Relaxed crystal structures

TaWPS (Pmm2), relaxed in r2SCAN:
{"group": "Pmm2", "cell": {"a": 3.244, "b": 3.248, "c": 5.68}, "sites": [["Ta", "1a", 0, 0, 0], ["W", "1c", 0.5, 0, 0.4878], ["P", "1b", 0, 0.5, 0.331], ["S", "1d", 0.5, 0.5, 0.8245]]}

WTcSiP (Pmm2), relaxed in r2SCAN:
{"group": "Pmm2", "cell": {"a": 3.199, "b": 3.184, "c": 5.618}, "sites": [["Tc", "1a", 0, 0, 0], ["W", "1c", 0.5, 0, 0.4876], ["P", "1b", 0, 0.5, 0.324], ["Si", "1d", 0.5, 0.5, 0.8309]]}

TcSi (P-6m2), relaxed in r2SCAN:
{"group": "P-6m2", "cell": {"a": 3.167, "c": 3.215}, "sites": [["Tc", "1a", 0, 0, 0], ["Si", "1d", "1/3", "2/3", 0.5]]}

W2PN (P-6m2), relaxed in r2SCAN:
{"group": "P-6m2", "cell": {"a": 3.016, "c": 6.188}, "sites": [["W", "2g", 0, 0, 0.223], ["N", "1c", "1/3", "2/3", 0], ["P", "1d", "1/3", "2/3", 0.5]]}

WP (P42mc), relaxed in r2SCAN:
{"group": "P4_2mc", "cell": {"a": 3.219, "c": 11.157}, "sites": [["W", "2a", 0, 0, 0], ["W", "2c", 0, 0.5, 0.7554], ["P", "2b", 0.5, 0.5, 0.0863], ["P", "2c", 0, 0.5, 0.3359]]}

WP (I41md), relaxed in r2SCAN:
{"group": "I4_1md", "cell": {"a": 3.215, "c": 33.543}, "sites": [["W", "4a", 0, 0, 0], ["W", "4a", 0, 0, 0.8346], ["W", "4a", 0, 0, 0.1679], ["P", "4a", 0, 0, 0.5287], ["P", "4a", 0, 0, 0.3621], ["P", "4a", 0, 0, 0.6951]]}
